Relaxed surfaces of NaNbO3 (R3c)

Miller indices refer to the conventional cell with roughly a = 5.5 Å, c = 13.7 Å. A slab's termination, or an adsorbate's site, needn't be the most stable one. Unless it was free, the lattice is the bulk crystal's, which may come from another functional.

A (01-12) slab (6 Na, 6 Nb and 18 O atoms), relaxed in r2SCAN with the first 10 atoms held:
30
Lattice="5.4876 0 0 0 5.5768 0 0 0 25.0845" pbc="T T F"
O 4.293 1.665 11.321
O 3.938 4.453 11.321
Nb 0 0.263 11.727
Nb 2.744 3.051 11.727
O 1.576 1.289 11.865
O 1.168 4.078 11.865
O 5.106 0.114 13.568
O 3.125 2.902 13.568
Na 2.744 0.425 13.764
Na 0 3.214 13.764
O 1.398 1.358 7.267
O 1.346 4.147 7.267
O 4.109 1.357 7.739
O 4.122 4.146 7.739
Nb 0.073 0.116 7.784
Nb 2.671 2.904 7.784
O 0.397 0.017 9.567
O 2.347 2.806 9.567
Na 2.807 0.33 9.818
Na 5.425 3.118 9.818
O 1.163 1.816 15.311
O 1.581 4.605 15.311
Nb 0.042 0.183 15.784
O 3.905 1.403 15.846
Nb 2.702 2.972 15.784
O 4.326 4.191 15.846
Na 2.703 0.011 17.466
O 0.366 0.318 17.55
Na 0.041 2.799 17.466
O 2.377 3.107 17.55

A (11-20) slab (8 Na, 8 Nb and 24 O atoms), relaxed in r2SCAN with the first 16 atoms held:
40
Lattice="5.5768 0 0 0.1769 7.822 0 0 0 26.2037" pbc="T T F"
O 5.691 5.872 11.348
Nb 0.175 0.121 11.73
Na 3.125 2.157 11.73
Nb 0.263 4.031 11.73
Na 3.214 6.068 11.73
O 5.602 1.961 12.111
O 4.078 4.17 12.898
O 1.753 7.537 12.925
O 1.289 4.17 13.306
O 4.542 7.537 13.279
O 2.814 1.961 14.092
Nb 2.963 0.121 14.474
Na 0.337 2.157 14.474
Nb 3.051 4.031 14.474
Na 0.425 6.068 14.474
O 2.902 5.872 14.855
O 4.584 4.007 7.788
O 4.682 7.766 8.016
O 2.64 1.988 8.54
Na 0.251 2.029 8.737
Nb 3.222 3.901 8.91
Na 0.343 5.95 8.903
O 2.743 5.888 8.933
Nb 3.056 0.08 9.015
O 1.091 0.224 10.1
O 1.461 3.702 10.343
O 4.25 3.627 10.379
O 3.877 0.228 10.651
O 1.088 0.228 15.552
O 1.461 3.627 15.825
O 4.25 3.702 15.861
O 3.88 0.224 16.104
Nb 0.267 0.08 17.188
Nb 0.434 3.901 17.293
Na 3.132 5.95 17.301
O 5.532 5.888 17.271
Na 3.039 2.029 17.467
O 5.429 1.988 17.664
O 1.894 7.766 18.187
O 1.796 4.007 18.416

A (01-15) slab (10 Na, 10 Nb and 30 O atoms), relaxed in r2SCAN with the first 18 atoms held:
50
Lattice="5.4876 0 0 2.7438 9.1542 0 0 0 26.579" pbc="T T F"
Na 2.744 4.425 11.14
Nb 2.744 1.037 11.612
O 3.938 2.477 11.844
O 2.362 6.748 12.021
O 1.168 1.906 12.175
Na 5.488 6.946 12.331
Nb 5.488 3.558 12.803
O 4.293 4.998 13.035
O 3.125 0.115 13.213
O 1.576 4.427 13.366
Na 5.488 0.313 13.523
Nb 2.744 6.079 13.994
O 3.938 7.52 14.226
O 5.106 2.636 14.404
O 6.655 6.948 14.558
Na 2.744 2.834 14.714
Nb 5.488 8.6 15.186
O 1.549 0.886 15.418
O 2.647 1.624 6.837
Na 2.548 6.282 7.606
O 1.445 4.307 7.94
Nb 2.67 2.839 8.093
O 4.414 3.544 8.333
O 3.148 8.175 8.553
Na 5.366 8.78 8.631
Nb 5.467 5.063 9.259
O 6.459 6.635 9.287
O 2.297 1.867 9.646
O 3.82 5.849 9.674
Na 5.464 1.838 9.997
Nb 2.738 7.75 10.293
O 6.943 9.147 10.586
O 5.933 4.19 10.792
O 4.271 8.605 11.005
Na 5.46 5.044 15.533
O 3.108 5.23 15.617
O 4.312 0.265 15.749
Nb 5.518 1.854 16.506
O 1.186 3.395 16.676
Na 2.729 7.63 16.785
O 5.066 7.607 16.835
O 3.925 2.845 16.939
Nb 2.698 4.107 17.784
O 0.357 0.875 17.944
O 7.151 5.905 18.058
Nb 5.469 6.628 18.433
O 4.221 5.259 18.458
O 2.334 3.199 19.22
Na 2.057 0.906 19.459
O 5.397 7.816 19.734

A (02-21) slab (10 Na, 10 Nb and 30 O atoms), relaxed in r2SCAN with the first 18 atoms held:
50
Lattice="5.4876 0 0 -2.7438 9.3145 0 0 0 26.2725" pbc="T T F"
Nb 0 1.931 11.228
O 3.938 0.503 11.442
O 3.125 5.1 11.791
Na 0 5.465 11.838
O 1.168 0.39 12.093
Nb 0 8.715 12.399
O 1.549 7.287 12.613
O -0.381 2.569 12.961
Na 2.744 2.934 13.009
O -1.168 7.174 13.264
Nb 2.744 6.185 13.57
O 1.195 4.756 13.784
O 3.125 0.038 14.132
Na 0 0.403 14.179
O 3.911 4.644 14.435
Nb 0 3.654 14.74
O 1.549 2.225 14.954
O 2.362 6.822 15.303
O -0.043 1.118 6.705
O -1.28 7.817 7.717
Nb -2.626 9.157 7.9
Na 0.002 3.174 7.969
O 1.209 8.364 8.343
O 2.218 3.447 8.489
O -1.126 5.344 9
Nb -0.037 6.905 8.981
O 0.501 0.766 9.468
Na 2.765 1.295 9.484
O 1.533 5.924 9.566
Nb 2.809 4.399 9.9
O 4.276 2.95 10.206
O -0.504 7.62 10.568
Na 2.702 7.91 10.82
O 1.505 3.026 10.947
Na 0.003 7.333 15.308
O 4.344 2.236 15.674
Nb 2.738 1.181 16.031
O -1.519 9.008 16.145
Na 2.792 4.599 16.428
O 0.495 4.457 16.479
O 1.128 8.939 16.762
Nb 2.749 8.063 17.256
O -1.461 6.426 17.519
O 2.389 1.83 17.673
Nb 0.066 5.472 18.045
Na 0.143 2.093 18.211
O 1.425 6.687 18.329
O -2.36 8.998 18.737
Na -0.016 9.066 18.845
O -0.193 4.227 19.269
